Relaxed surfaces of Y3IrPt2Sn3 (P-62m)

Miller indices refer to the conventional cell with roughly a = 7.5 Å, c = 4.0 Å. A slab's termination, or an adsorbate's site, needn't be the most stable one. Unless it was free, the lattice is the bulk crystal's, which may come from another functional.

A (11-21) slab (3 Ir, 6 Pt, 9 Sn and 9 Y atoms), relaxed in RPBE with the first 9 atoms held:
27
Lattice="8.5807 0 0 -1.4345 8.4599 0 0 0 22.2064" pbc="T T F"
Sn 0.1 0.119 10.441
Ir 1.904 2.254 10.413
Y 5.156 6.104 10.943
Sn 4.559 2.806 11.089
Sn 2.004 4.964 11.089
Y 7.788 3.164 11.528
Y 1.818 8.207 11.528
Pt 6.194 0.561 11.794
Pt -0.483 6.201 11.794
Sn 5.337 6.318 7.602
Ir 7.048 8.343 7.848
Sn 2.662 0.593 8.095
Sn 0.14 2.724 8.095
Y 3.268 3.868 8.321
Y 5.932 0.91 8.793
Y -0.094 6.001 8.793
Pt 6.207 3.963 9.071
Pt 2.87 6.783 9.071
Ir 3.892 4.607 13.131
Sn 2.058 2.437 13.298
Y 7.118 8.427 13.582
Y 5.194 2.068 14.133
Sn 6.439 5.175 14.074
Y 1.17 5.467 14.133
Sn 4.026 7.214 14.074
Pt 8.046 2.9 14.276
Pt 1.514 8.418 14.276

A (11-21) slab (3 Ir, 6 Pt, 9 Sn and 9 Y atoms), relaxed in RPBE with the first 14 atoms held:
27
Lattice="8.5807 0 0 -1.4345 8.4599 0 0 0 22.2064" pbc="T T F"
Sn 5.337 6.318 6.352
Ir 7.048 8.343 6.598
Sn 2.662 0.593 6.845
Sn 0.14 2.724 6.845
Y 3.268 3.868 7.071
Y 5.932 0.91 7.543
Y -0.094 6.001 7.543
Pt 6.207 3.963 7.821
Pt 2.87 6.783 7.821
Sn 0.1 0.119 9.191
Ir 1.904 2.254 9.163
Y 5.156 6.104 9.693
Sn 4.559 2.806 9.839
Sn 2.004 4.964 9.839
Y 7.794 3.159 10.174
Y 1.812 8.213 10.174
Pt 6.176 0.561 10.529
Pt -0.479 6.183 10.529
Ir 3.886 4.601 11.875
Sn 2.054 2.432 12.025
Y 7.118 8.427 12.316
Sn 6.439 5.161 12.795
Sn 4.012 7.211 12.795
Y 5.191 2.058 12.867
Y 1.162 5.462 12.867
Pt 8.04 2.894 12.961
Pt 1.51 8.41 12.961

A (11-21) slab with C added as an adsorbate (1 C, 3 Ir, 6 Pt, 9 Sn and 9 Y atoms), relaxed in RPBE with the first 15 atoms held:
28
Lattice="8.5807 0 0 -1.4345 8.4599 0 0 0 22.2064" pbc="T T F"
Pt 8.046 2.9 6.681
Pt 1.514 8.418 6.681
Y 5.194 2.068 6.824
Y 1.17 5.467 6.824
Sn 6.439 5.175 6.883
Sn 4.026 7.214 6.883
Y 7.118 8.427 7.374
Sn 2.058 2.437 7.659
Ir 3.892 4.607 7.826
Pt 6.194 0.561 9.163
Pt -0.483 6.201 9.163
Y 7.788 3.164 9.428
Y 1.818 8.207 9.428
Sn 4.559 2.806 9.867
Sn 2.004 4.964 9.867
Y 5.158 6.106 9.956
Sn 0.142 0.168 10.345
Ir 1.899 2.248 10.534
Pt 6.202 4.011 11.841
Pt 2.917 6.785 11.841
Y 6.145 0.95 12.181
Y -0.091 6.217 12.181
Y 3.224 3.817 12.647
Sn 3.132 0.653 12.792
Sn 0.12 3.197 12.792
Ir 0.477 0.564 12.889
Sn 5.136 6.08 13.521
C 6.506 7.702 13.45
